Relaxed structures from a DFT study of atomic H adsorbed on Al/Sc-terminated Al3Sc(111) precovered with 6.9 H per nm²

They can include metastable forms and reference structures, such as a clean host or a free molecule. Learned potentials proposed many of the starting structures, and made any amorphous part.

A slab (Al84H14Sc28), relaxed in rev-vdW-DF2 with the first 56 atoms held:
126
Lattice="15.3199 0 0 -7.66 13.2674 0 0 0 22.5" pbc="T T F"
Sc 0 0 6
Al 7.66 0 6
Al 2.736 0.948 6
Al 10.396 0.948 6
Sc 5.471 1.895 6
Al 13.131 1.895 6
Al 0.547 2.843 6
Al 8.207 2.843 6
Al 3.283 3.791 6
Sc 10.943 3.791 6
Al -1.641 4.738 6
Al 6.019 4.738 6
Sc 1.094 5.686 6
Al 8.754 5.686 6
Al -3.83 6.634 6
Al 3.83 6.634 6
Al -1.094 7.581 6
Sc 6.566 7.581 6
Al 1.641 8.529 6
Al 9.301 8.529 6
Sc -3.283 9.477 6
Al 4.377 9.477 6
Al -0.547 10.424 6
Al 7.113 10.424 6
Al -5.471 11.372 6
Sc 2.189 11.372 6
Al -2.736 12.32 6
Al 4.924 12.32 6
Al 6.019 0.316 8.364
Al 13.678 0.316 8.364
Al 1.094 1.264 8.364
Sc 8.754 1.264 8.364
Al 3.83 2.211 8.364
Al 11.49 2.211 8.364
Sc -1.094 3.159 8.364
Al 6.566 3.159 8.364
Al 1.641 4.107 8.364
Al 9.301 4.107 8.364
Sc 4.377 5.054 8.364
Al 12.037 5.054 8.364
Al -0.547 6.002 8.364
Al 7.113 6.002 8.364
Al 2.189 6.95 8.364
Sc 9.848 6.95 8.364
Al -2.736 7.897 8.364
Al 4.924 7.897 8.364
Sc 0 8.845 8.364
Al 7.66 8.845 8.364
Al -4.924 9.793 8.364
Al 2.736 9.793 8.364
Al -2.189 10.74 8.364
Sc 5.471 10.74 8.364
Al 0.547 11.688 8.364
Al 8.207 11.688 8.364
Sc -4.377 12.636 8.364
Al 3.283 12.636 8.364
Al 4.394 0.641 10.736
Sc 12.043 0.618 10.72
Al 7.094 1.577 10.734
Sc 2.194 2.513 10.72
Al 9.865 2.537 10.736
Al 12.566 3.473 10.734
Al 0.017 4.432 10.736
Sc 7.666 4.409 10.72
Al 2.717 5.368 10.734
Sc -2.183 6.304 10.72
Al 5.488 6.327 10.736
Al 8.189 7.263 10.734
Al -4.36 8.223 10.736
Sc 3.288 8.199 10.72
Al -1.66 9.159 10.734
Al 1.111 10.118 10.736
Sc 8.76 10.095 10.72
Al 3.812 11.054 10.734
Sc -1.089 11.99 10.72
Al 6.583 12.013 10.736
Al -6.037 12.949 10.734
Al -0.558 1.615 10.814
Al 4.913 3.51 10.814
Al 10.385 5.406 10.814
Al 0.536 7.301 10.814
Al 6.008 9.196 10.814
Al -3.841 11.092 10.814
Al 1.63 12.987 10.814
Sc -0.001 0.011 13.131
Sc 5.471 1.906 13.131
Sc 10.942 3.802 13.131
Sc 1.094 5.697 13.131
Sc 6.565 7.593 13.131
Sc -3.284 9.488 13.131
Sc 2.188 11.383 13.131
Al 7.629 0.005 13.178
Al 2.779 0.834 13.163
Al 10.42 0.974 13.178
Al 13.1 1.901 13.178
Al 8.25 2.73 13.163
Al 0.572 2.869 13.178
Al 3.252 3.796 13.178
Al -1.598 4.625 13.163
Al 6.043 4.764 13.178
Al 8.723 5.691 13.178
Al 3.873 6.52 13.163
Al -3.806 6.66 13.178
Al -1.126 7.587 13.178
Al 9.344 8.416 13.163
Al 1.666 8.555 13.178
Al 4.346 9.482 13.178
Al -0.504 10.311 13.163
Al 7.137 10.45 13.178
Al -5.503 11.377 13.178
Al 4.967 12.206 13.163
Al -2.711 12.346 13.178
H 13.543 0.31 14.136
H 1.207 1.347 14.135
H 3.694 2.205 14.136
H 6.678 3.242 14.135
H 9.165 4.101 14.136
H 12.149 5.138 14.135
H -0.683 5.996 14.136
H 2.301 7.033 14.135
H 4.788 7.892 14.136
H 7.772 8.928 14.135
H -5.06 9.787 14.136
H -2.076 10.824 14.135
H 0.411 11.682 14.136
H 3.395 12.72 14.135

A slab (Al84H14Sc28), relaxed in rev-vdW-DF2 with the first 56 atoms held:
126
Lattice="15.3199 0 0 -7.66 13.2674 0 0 0 22.5" pbc="T T F"
Sc 0 0 6
Al 7.66 0 6
Al 2.736 0.948 6
Al 10.396 0.948 6
Sc 5.471 1.895 6
Al 13.131 1.895 6
Al 0.547 2.843 6
Al 8.207 2.843 6
Al 3.283 3.791 6
Sc 10.943 3.791 6
Al -1.641 4.738 6
Al 6.019 4.738 6
Sc 1.094 5.686 6
Al 8.754 5.686 6
Al -3.83 6.634 6
Al 3.83 6.634 6
Al -1.094 7.581 6
Sc 6.566 7.581 6
Al 1.641 8.529 6
Al 9.301 8.529 6
Sc -3.283 9.477 6
Al 4.377 9.477 6
Al -0.547 10.424 6
Al 7.113 10.424 6
Al -5.471 11.372 6
Sc 2.189 11.372 6
Al -2.736 12.32 6
Al 4.924 12.32 6
Al 6.019 0.316 8.364
Al 13.678 0.316 8.364
Al 1.094 1.264 8.364
Sc 8.754 1.264 8.364
Al 3.83 2.211 8.364
Al 11.49 2.211 8.364
Sc -1.094 3.159 8.364
Al 6.566 3.159 8.364
Al 1.641 4.107 8.364
Al 9.301 4.107 8.364
Sc 4.377 5.054 8.364
Al 12.037 5.054 8.364
Al -0.547 6.002 8.364
Al 7.113 6.002 8.364
Al 2.189 6.95 8.364
Sc 9.848 6.95 8.364
Al -2.736 7.897 8.364
Al 4.924 7.897 8.364
Sc 0 8.845 8.364
Al 7.66 8.845 8.364
Al -4.924 9.793 8.364
Al 2.736 9.793 8.364
Al -2.189 10.74 8.364
Sc 5.471 10.74 8.364
Al 0.547 11.688 8.364
Al 8.207 11.688 8.364
Sc -4.377 12.636 8.364
Al 3.283 12.636 8.364
Al 4.389 0.638 10.733
Sc 12.03 0.638 10.727
Al 7.079 1.582 10.728
Sc 2.186 2.515 10.722
Al 9.844 2.531 10.734
Sc 7.662 4.423 10.724
Al 2.714 5.369 10.733
Sc -2.183 6.315 10.723
Al 5.49 6.337 10.74
Sc 3.294 8.206 10.723
Al -1.636 9.155 10.729
Al 1.118 10.125 10.729
Sc 8.749 10.103 10.719
Sc -1.097 11.993 10.725
Al 6.578 12.025 10.739
Al -0.537 1.59 10.778
Al 4.907 3.514 10.807
Al 12.584 3.463 10.776
Al -0.014 4.423 10.776
Al 10.383 5.371 10.778
Al 0.566 7.28 10.764
Al 8.219 7.279 10.779
Al -4.366 8.195 10.771
Al 6 9.184 10.773
Al -3.813 11.048 10.768
Al 3.832 11.077 10.766
Al -5.997 12.927 10.769
Al 1.615 12.967 10.761
Al 2.781 0.858 13.133
Al 10.318 0.953 13.118
Sc 5.448 1.91 13.12
Al 8.188 2.771 13.135
Sc 10.898 3.75 13.133
Sc 1.099 5.718 13.129
Al -1.032 7.602 13.115
Sc 6.545 7.631 13.135
Sc -3.212 9.447 13.126
Al -0.481 10.354 13.129
Al 7.032 10.464 13.145
Sc 2.167 11.418 13.117
Sc -7.615 13.254 13.129
Al 7.6 0.025 13.176
Al 13.173 1.888 13.209
Al 0.529 2.881 13.201
Al 3.241 3.802 13.171
Al -1.672 4.699 13.197
Al 6.036 4.783 13.171
Al 8.736 5.73 13.209
Al 3.871 6.535 13.172
Al 11.47 6.591 13.204
Al 9.357 8.509 13.202
Al 1.673 8.579 13.17
Al 4.328 9.538 13.181
Al -5.411 11.304 13.171
Al -2.747 12.329 13.209
Al 4.946 12.328 13.198
H 1.294 1.266 14.143
H 11.434 2.043 14.143
H 3.693 2.24 14.134
H 6.628 3.264 14.138
H -0.648 6.108 14.143
H 2.311 7.045 14.142
H -2.579 7.785 14.143
H 4.767 7.921 14.134
H 7.667 9.036 14.136
H -1.988 10.752 14.143
H 8.26 11.545 14.132
H 0.408 11.708 14.139
H 3.279 12.806 14.144
H 9.127 4.017 14.153

A slab (Al84H14Sc28), relaxed in rev-vdW-DF2 with the first 56 atoms held:
126
Lattice="15.3199 0 0 -7.66 13.2674 0 0 0 22.5" pbc="T T F"
Sc 0 0 6
Al 7.66 0 6
Al 2.736 0.948 6
Al 10.396 0.948 6
Sc 5.471 1.895 6
Al 13.131 1.895 6
Al 0.547 2.843 6
Al 8.207 2.843 6
Al 3.283 3.791 6
Sc 10.943 3.791 6
Al -1.641 4.738 6
Al 6.019 4.738 6
Sc 1.094 5.686 6
Al 8.754 5.686 6
Al -3.83 6.634 6
Al 3.83 6.634 6
Al -1.094 7.581 6
Sc 6.566 7.581 6
Al 1.641 8.529 6
Al 9.301 8.529 6
Sc -3.283 9.477 6
Al 4.377 9.477 6
Al -0.547 10.424 6
Al 7.113 10.424 6
Al -5.471 11.372 6
Sc 2.189 11.372 6
Al -2.736 12.32 6
Al 4.924 12.32 6
Al 6.019 0.316 8.364
Al 13.678 0.316 8.364
Al 1.094 1.264 8.364
Sc 8.754 1.264 8.364
Al 3.83 2.211 8.364
Al 11.49 2.211 8.364
Sc -1.094 3.159 8.364
Al 6.566 3.159 8.364
Al 1.641 4.107 8.364
Al 9.301 4.107 8.364
Sc 4.377 5.054 8.364
Al 12.037 5.054 8.364
Al -0.547 6.002 8.364
Al 7.113 6.002 8.364
Al 2.189 6.95 8.364
Sc 9.848 6.95 8.364
Al -2.736 7.897 8.364
Al 4.924 7.897 8.364
Sc 0 8.845 8.364
Al 7.66 8.845 8.364
Al -4.924 9.793 8.364
Al 2.736 9.793 8.364
Al -2.189 10.74 8.364
Sc 5.471 10.74 8.364
Al 0.547 11.688 8.364
Al 8.207 11.688 8.364
Sc -4.377 12.636 8.364
Al 3.283 12.636 8.364
Al 4.392 0.64 10.734
Sc 12.034 0.622 10.717
Al 7.091 1.58 10.733
Sc 2.194 2.514 10.716
Al 9.861 2.542 10.739
Al 12.568 3.473 10.739
Al 0.014 4.427 10.738
Sc 7.669 4.417 10.723
Al 2.717 5.367 10.733
Sc -2.184 6.305 10.723
Al 5.492 6.328 10.735
Al -4.364 8.223 10.731
Sc 3.286 8.195 10.722
Al -1.638 9.153 10.729
Al 1.109 10.119 10.73
Sc 8.752 10.101 10.723
Al 3.805 11.053 10.732
Sc -1.094 11.991 10.727
Al 6.58 12.016 10.736
Al -0.554 1.594 10.821
Al 4.915 3.511 10.813
Al 10.386 5.413 10.814
Al 0.539 7.295 10.81
Al 8.213 7.278 10.769
Al 5.997 9.171 10.772
Al -3.823 11.079 10.77
Al -6.021 12.931 10.768
Al 1.622 12.99 10.811
Al 2.776 0.85 13.133
Sc 5.472 1.904 13.13
Sc 10.94 3.814 13.135
Sc 1.093 5.686 13.132
Sc 6.545 7.608 13.132
Sc -3.239 9.491 13.096
Al 7.046 10.421 13.125
Sc 2.171 11.384 13.123
Al 4.922 12.235 13.132
Sc 7.659 13.23 13.145
Al 7.625 0.011 13.183
Al 10.412 0.979 13.176
Al 13.102 1.888 13.188
Al 8.248 2.743 13.167
Al 0.568 2.846 13.177
Al 3.25 3.784 13.173
Al -1.6 4.618 13.164
Al 6.049 4.768 13.173
Al 8.729 5.734 13.185
Al 3.871 6.513 13.164
Al -3.826 6.687 13.194
Al -1.12 7.58 13.181
Al 1.656 8.548 13.18
Al 9.356 8.504 13.212
Al 4.321 9.486 13.178
Al -0.497 10.302 13.162
Al -5.428 11.32 13.185
Al -2.734 12.339 13.207
H 1.235 1.291 14.14
H 3.704 2.221 14.138
H 6.666 3.253 14.141
H 9.159 4.111 14.134
H 12.157 5.146 14.13
H -0.685 5.976 14.134
H 2.302 7.025 14.133
H 4.771 7.886 14.141
H 7.676 9.003 14.139
H -2.033 10.796 14.131
H 8.198 11.521 14.148
H 0.404 11.684 14.134
H 3.365 12.723 14.138
H 13.535 0.26 14.152

A slab (Al84H14Sc28), relaxed in rev-vdW-DF2 with the first 56 atoms held:
126
Lattice="15.3199 0 0 -7.66 13.2674 0 0 0 22.5" pbc="T T F"
Sc 0 0 6
Al 7.66 0 6
Al 2.736 0.948 6
Al 10.396 0.948 6
Sc 5.471 1.895 6
Al 13.131 1.895 6
Al 0.547 2.843 6
Al 8.207 2.843 6
Al 3.283 3.791 6
Sc 10.943 3.791 6
Al -1.641 4.738 6
Al 6.019 4.738 6
Sc 1.094 5.686 6
Al 8.754 5.686 6
Al -3.83 6.634 6
Al 3.83 6.634 6
Al -1.094 7.581 6
Sc 6.566 7.581 6
Al 1.641 8.529 6
Al 9.301 8.529 6
Sc -3.283 9.477 6
Al 4.377 9.477 6
Al -0.547 10.424 6
Al 7.113 10.424 6
Al -5.471 11.372 6
Sc 2.189 11.372 6
Al -2.736 12.32 6
Al 4.924 12.32 6
Al 6.019 0.316 8.364
Al 13.678 0.316 8.364
Al 1.094 1.264 8.364
Sc 8.754 1.264 8.364
Al 3.83 2.211 8.364
Al 11.49 2.211 8.364
Sc -1.094 3.159 8.364
Al 6.566 3.159 8.364
Al 1.641 4.107 8.364
Al 9.301 4.107 8.364
Sc 4.377 5.054 8.364
Al 12.037 5.054 8.364
Al -0.547 6.002 8.364
Al 7.113 6.002 8.364
Al 2.189 6.95 8.364
Sc 9.848 6.95 8.364
Al -2.736 7.897 8.364
Al 4.924 7.897 8.364
Sc 0 8.845 8.364
Al 7.66 8.845 8.364
Al -4.924 9.793 8.364
Al 2.736 9.793 8.364
Al -2.189 10.74 8.364
Sc 5.471 10.74 8.364
Al 0.547 11.688 8.364
Al 8.207 11.688 8.364
Sc -4.377 12.636 8.364
Al 3.283 12.636 8.364
Al 4.39 0.643 10.738
Sc 12.03 0.643 10.718
Al 7.082 1.585 10.734
Sc 2.188 2.523 10.726
Al 9.839 2.529 10.739
Sc 7.655 4.426 10.724
Al 2.717 5.375 10.73
Sc -2.184 6.315 10.727
Al 0.556 7.263 10.731
Sc 3.294 8.216 10.726
Al -1.635 9.154 10.73
Al 6.026 9.171 10.735
Sc 8.757 10.107 10.72
Sc -1.094 11.997 10.723
Al 6.583 12.032 10.738
Al -0.535 1.593 10.774
Al 4.906 3.522 10.806
Al 12.578 3.464 10.771
Al -0.03 4.409 10.767
Al 10.381 5.369 10.777
Al 5.464 6.336 10.774
Al 8.219 7.279 10.778
Al -4.364 8.196 10.774
Al 1.119 10.102 10.762
Al -3.808 11.052 10.768
Al 3.831 11.08 10.763
Al -5.992 12.934 10.767
Al 1.622 12.946 10.766
Sc 0.06 -0.001 13.123
Al 2.792 0.863 13.138
Al 10.322 0.938 13.118
Sc 5.449 1.926 13.123
Al 8.181 2.779 13.139
Sc 10.892 3.746 13.133
Sc 1.06 5.69 13.094
Al -1.018 7.606 13.14
Sc 6.555 7.657 13.133
Sc -3.207 9.445 13.127
Al 4.412 9.56 13.121
Al -0.485 10.367 13.113
Al 7.064 10.484 13.143
Sc 2.194 11.382 13.133
Al 7.613 0.019 13.179
Al 13.175 1.892 13.205
Al 0.527 2.878 13.201
Al 3.248 3.844 13.186
Al -1.686 4.692 13.196
Al 6.01 4.817 13.179
Al 8.731 5.734 13.206
Al 3.811 6.601 13.227
Al 11.46 6.587 13.207
Al 1.656 8.488 13.18
Al 9.362 8.515 13.205
Al -5.396 11.314 13.171
Al -2.731 12.332 13.209
Al 4.969 12.367 13.167
H 1.291 1.29 14.139
H 11.424 2.035 14.142
H 3.689 2.256 14.128
H 6.629 3.278 14.134
H -0.676 6.055 14.131
H 4.801 8.043 14.141
H 7.687 9.045 14.144
H 2.852 9.714 14.143
H -1.994 10.761 14.142
H 8.272 11.56 14.135
H 0.422 11.656 14.147
H 3.322 12.773 14.143
H 9.123 4.007 14.156
H -2.559 7.79 14.15

A slab (Al84H15Sc28), relaxed in rev-vdW-DF2 with the first 56 atoms held:
127
Lattice="15.3199 0 0 -7.66 13.2674 0 0 0 22.5" pbc="T T F"
Sc 0 0 6
Al 7.66 0 6
Al 2.736 0.948 6
Al 10.396 0.948 6
Sc 5.471 1.895 6
Al 13.131 1.895 6
Al 0.547 2.843 6
Al 8.207 2.843 6
Al 3.283 3.791 6
Sc 10.943 3.791 6
Al -1.641 4.738 6
Al 6.019 4.738 6
Sc 1.094 5.686 6
Al 8.754 5.686 6
Al -3.83 6.634 6
Al 3.83 6.634 6
Al -1.094 7.581 6
Sc 6.566 7.581 6
Al 1.641 8.529 6
Al 9.301 8.529 6
Sc -3.283 9.477 6
Al 4.377 9.477 6
Al -0.547 10.424 6
Al 7.113 10.424 6
Al -5.471 11.372 6
Sc 2.189 11.372 6
Al -2.736 12.32 6
Al 4.924 12.32 6
Al 6.019 0.316 8.364
Al 13.678 0.316 8.364
Al 1.094 1.264 8.364
Sc 8.754 1.264 8.364
Al 3.83 2.211 8.364
Al 11.49 2.211 8.364
Sc -1.094 3.159 8.364
Al 6.566 3.159 8.364
Al 1.641 4.107 8.364
Al 9.301 4.107 8.364
Sc 4.377 5.054 8.364
Al 12.037 5.054 8.364
Al -0.547 6.002 8.364
Al 7.113 6.002 8.364
Al 2.189 6.95 8.364
Sc 9.848 6.95 8.364
Al -2.736 7.897 8.364
Al 4.924 7.897 8.364
Sc 0 8.845 8.364
Al 7.66 8.845 8.364
Al -4.924 9.793 8.364
Al 2.736 9.793 8.364
Al -2.189 10.74 8.364
Sc 5.471 10.74 8.364
Al 0.547 11.688 8.364
Al 8.207 11.688 8.364
Sc -4.377 12.636 8.364
Al 3.283 12.636 8.364
Al 4.394 0.644 10.732
Sc 12.03 0.626 10.721
Al 7.089 1.581 10.733
Sc 2.192 2.519 10.727
Al 9.861 2.543 10.74
Al 0.013 4.427 10.738
Sc 7.66 4.42 10.72
Al 2.711 5.372 10.733
Sc -2.184 6.302 10.719
Al 5.481 6.331 10.736
Al 8.19 7.268 10.739
Al -4.363 8.219 10.738
Sc 3.287 8.206 10.727
Al -1.655 9.156 10.733
Al 1.113 10.12 10.735
Sc 8.756 10.102 10.728
Sc -1.089 11.989 10.727
Al 6.577 12.018 10.735
Al -6.017 12.948 10.73
Al -0.534 1.585 10.775
Al 4.909 3.518 10.81
Al 12.584 3.453 10.772
Al 10.389 5.39 10.822
Al 0.537 7.299 10.811
Al 5.999 9.179 10.775
Al -3.814 11.069 10.766
Al 3.834 11.069 10.771
Al 1.618 12.965 10.771
Al 2.796 0.87 13.138
Al 10.332 0.952 13.126
Sc 5.462 1.92 13.122
Al 8.207 2.773 13.135
Sc 10.944 3.762 13.15
Al -1.602 4.643 13.138
Sc 1.09 5.696 13.133
Sc 6.553 7.621 13.134
Sc -3.283 9.494 13.128
Al 7.051 10.45 13.131
Al -5.424 11.381 13.101
Sc 2.159 11.405 13.131
Sc -7.6 13.239 13.124
Al 7.606 0.021 13.182
Al 13.18 1.838 13.179
Al 0.549 2.852 13.209
Al 3.249 3.807 13.179
Al 6.04 4.78 13.174
Al 8.726 5.7 13.192
Al 3.867 6.537 13.172
Al -3.816 6.653 13.182
Al -1.13 7.578 13.172
Al 9.334 8.442 13.151
Al 1.661 8.56 13.177
Al 4.331 9.525 13.19
Al -0.508 10.309 13.169
Al 4.957 12.309 13.201
Al -2.717 12.358 13.187
H 1.281 1.282 14.148
H 3.704 2.238 14.141
H 6.641 3.266 14.144
H 12.183 5.087 14.144
H -0.677 6.014 14.141
H 2.283 7.046 14.143
H 4.775 7.902 14.143
H 7.738 9.002 14.128
H -5.065 9.833 14.131
H -2.064 10.816 14.138
H 8.31 11.538 14.129
H 0.391 11.69 14.144
H 3.285 12.798 14.145
H 11.481 2.049 14.152
H 9.159 4.063 14.155

A slab (Al84H15Sc28), relaxed in rev-vdW-DF2 with the first 56 atoms held:
127
Lattice="15.3199 0 0 -7.66 13.2674 0 0 0 22.5" pbc="T T F"
Sc 0 0 6
Al 7.66 0 6
Al 2.736 0.948 6
Al 10.396 0.948 6
Sc 5.471 1.895 6
Al 13.131 1.895 6
Al 0.547 2.843 6
Al 8.207 2.843 6
Al 3.283 3.791 6
Sc 10.943 3.791 6
Al -1.641 4.738 6
Al 6.019 4.738 6
Sc 1.094 5.686 6
Al 8.754 5.686 6
Al -3.83 6.634 6
Al 3.83 6.634 6
Al -1.094 7.581 6
Sc 6.566 7.581 6
Al 1.641 8.529 6
Al 9.301 8.529 6
Sc -3.283 9.477 6
Al 4.377 9.477 6
Al -0.547 10.424 6
Al 7.113 10.424 6
Al -5.471 11.372 6
Sc 2.189 11.372 6
Al -2.736 12.32 6
Al 4.924 12.32 6
Al 6.019 0.316 8.364
Al 13.678 0.316 8.364
Al 1.094 1.264 8.364
Sc 8.754 1.264 8.364
Al 3.83 2.211 8.364
Al 11.49 2.211 8.364
Sc -1.094 3.159 8.364
Al 6.566 3.159 8.364
Al 1.641 4.107 8.364
Al 9.301 4.107 8.364
Sc 4.377 5.054 8.364
Al 12.037 5.054 8.364
Al -0.547 6.002 8.364
Al 7.113 6.002 8.364
Al 2.189 6.95 8.364
Sc 9.848 6.95 8.364
Al -2.736 7.897 8.364
Al 4.924 7.897 8.364
Sc 0 8.845 8.364
Al 7.66 8.845 8.364
Al -4.924 9.793 8.364
Al 2.736 9.793 8.364
Al -2.189 10.74 8.364
Sc 5.471 10.74 8.364
Al 0.547 11.688 8.364
Al 8.207 11.688 8.364
Sc -4.377 12.636 8.364
Al 3.283 12.636 8.364
Al 4.39 0.644 10.732
Sc 12.033 0.641 10.727
Al 7.079 1.587 10.728
Sc 2.184 2.517 10.721
Al 9.847 2.534 10.736
Sc 7.663 4.427 10.723
Al 2.716 5.368 10.739
Sc -2.181 6.32 10.726
Al 5.487 6.333 10.743
Sc 3.291 8.204 10.726
Al -1.638 9.158 10.732
Al 1.117 10.127 10.729
Sc 8.743 10.101 10.722
Al -3.824 11.023 10.734
Sc -1.098 12 10.726
Al 6.575 12.027 10.739
Al 1.639 12.954 10.727
Al -0.539 1.593 10.779
Al 4.912 3.499 10.811
Al 12.585 3.468 10.777
Al -0.014 4.426 10.779
Al 10.386 5.374 10.777
Al 0.565 7.284 10.767
Al 8.215 7.28 10.779
Al -4.37 8.192 10.771
Al 5.996 9.181 10.771
Al 3.834 11.076 10.764
Al -6.002 12.926 10.771
Al 7.666 0.037 13.101
Al 2.755 0.879 13.116
Al 10.332 0.966 13.118
Sc 5.462 1.869 13.135
Al 8.197 2.802 13.115
Sc 10.904 3.758 13.136
Sc 1.1 5.725 13.134
Al -1.033 7.618 13.124
Sc 6.54 7.629 13.138
Sc -3.222 9.457 13.125
Al -0.494 10.381 13.119
Al 7.019 10.462 13.148
Sc 2.165 11.432 13.115
Al -2.804 12.301 13.13
Sc -7.625 13.255 13.131
Al 13.176 1.895 13.208
Al 0.532 2.885 13.202
Al 3.248 3.793 13.179
Al -1.669 4.707 13.2
Al 6.031 4.769 13.176
Al 8.736 5.731 13.209
Al 3.869 6.536 13.178
Al 11.47 6.596 13.207
Al 9.351 8.508 13.205
Al 1.665 8.593 13.176
Al 4.322 9.538 13.179
Al -5.435 11.305 13.171
Al 4.943 12.332 13.201
H 6.052 0.157 14.141
H 1.274 1.279 14.146
H 11.431 2.05 14.15
H 3.695 2.198 14.147
H 6.652 3.231 14.147
H -0.65 6.118 14.147
H 2.317 7.048 14.146
H -2.587 7.791 14.146
H 4.761 7.916 14.139
H 7.66 9.037 14.14
H -2.029 10.821 14.131
H 8.251 11.548 14.137
H 0.399 11.769 14.135
H 3.294 12.807 14.148
H 9.136 4.035 14.158

A slab (Al84H15Sc28), relaxed in rev-vdW-DF2 with the first 56 atoms held:
127
Lattice="15.3199 0 0 -7.66 13.2674 0 0 0 22.5" pbc="T T F"
Sc 0 0 6
Al 7.66 0 6
Al 2.736 0.948 6
Al 10.396 0.948 6
Sc 5.471 1.895 6
Al 13.131 1.895 6
Al 0.547 2.843 6
Al 8.207 2.843 6
Al 3.283 3.791 6
Sc 10.943 3.791 6
Al -1.641 4.738 6
Al 6.019 4.738 6
Sc 1.094 5.686 6
Al 8.754 5.686 6
Al -3.83 6.634 6
Al 3.83 6.634 6
Al -1.094 7.581 6
Sc 6.566 7.581 6
Al 1.641 8.529 6
Al 9.301 8.529 6
Sc -3.283 9.477 6
Al 4.377 9.477 6
Al -0.547 10.424 6
Al 7.113 10.424 6
Al -5.471 11.372 6
Sc 2.189 11.372 6
Al -2.736 12.32 6
Al 4.924 12.32 6
Al 6.019 0.316 8.364
Al 13.678 0.316 8.364
Al 1.094 1.264 8.364
Sc 8.754 1.264 8.364
Al 3.83 2.211 8.364
Al 11.49 2.211 8.364
Sc -1.094 3.159 8.364
Al 6.566 3.159 8.364
Al 1.641 4.107 8.364
Al 9.301 4.107 8.364
Sc 4.377 5.054 8.364
Al 12.037 5.054 8.364
Al -0.547 6.002 8.364
Al 7.113 6.002 8.364
Al 2.189 6.95 8.364
Sc 9.848 6.95 8.364
Al -2.736 7.897 8.364
Al 4.924 7.897 8.364
Sc 0 8.845 8.364
Al 7.66 8.845 8.364
Al -4.924 9.793 8.364
Al 2.736 9.793 8.364
Al -2.189 10.74 8.364
Sc 5.471 10.74 8.364
Al 0.547 11.688 8.364
Al 8.207 11.688 8.364
Sc -4.377 12.636 8.364
Al 3.283 12.636 8.364
Al 7.089 1.577 10.735
Sc 2.183 2.522 10.741
Al 9.87 2.542 10.74
Al 0.005 4.428 10.744
Sc 7.67 4.409 10.723
Al 2.74 5.364 10.731
Sc -2.193 6.312 10.723
Al 5.491 6.33 10.729
Al -4.361 8.232 10.734
Sc 3.284 8.208 10.728
Al 5.996 9.167 10.747
Al 1.102 10.113 10.729
Sc 8.758 10.095 10.703
Al 3.796 11.057 10.726
Sc -1.099 11.993 10.722
Al 4.351 0.631 10.78
Sc 12.054 0.627 10.756
Al -0.556 1.591 10.768
Al 4.94 3.487 10.761
Al 12.594 3.497 10.77
Al 10.376 5.396 10.771
Al 0.566 7.263 10.766
Al 8.206 7.274 10.758
Al -1.618 9.136 10.769
Al -3.821 11.068 10.774
Al 6.561 11.997 10.759
Al -6.03 12.925 10.788
Al 1.627 12.993 10.808
Sc 5.473 1.928 13.129
Al 3.367 3.826 13.122
Sc 10.901 3.865 13.141
Sc 1.166 5.656 13.132
Al 3.894 6.573 13.13
Al 11.41 6.682 13.146
Sc 6.54 7.621 13.112
Sc -3.239 9.466 13.126
Al -0.506 10.331 13.135
Al 7.075 10.393 13.061
Sc 2.151 11.382 13.12
Al 7.605 0.009 13.165
Al 2.72 0.898 13.202
Al 10.375 0.991 13.206
Al 13.011 1.988 13.16
Al 8.237 2.747 13.178
Al 0.601 2.849 13.168
Al -1.591 4.724 13.175
Al 6.047 4.79 13.166
Al 8.695 5.752 13.171
Al -1.036 7.518 13.169
Al 1.632 8.54 13.209
Al 9.322 8.539 13.183
Al 4.329 9.518 13.169
Al -5.443 11.36 13.186
Al 4.875 12.238 13.162
Al -2.761 12.356 13.199
Sc 7.562 13.261 13.188
H -0.653 1.753 14.044
H 3.735 2.325 14.144
H 6.692 3.246 14.146
H 9.127 4.149 14.136
H 2.388 6.968 14.142
H -2.684 7.763 14.127
H 4.786 7.915 14.136
H 7.676 9.002 14.134
H -2 10.754 14.14
H 8.154 11.517 14.099
H 0.399 11.71 14.133
H 1.821 4.009 14.171
H 11.983 5.285 14.151
H 3.268 12.757 14.15
H 5.93 12.857 14.354
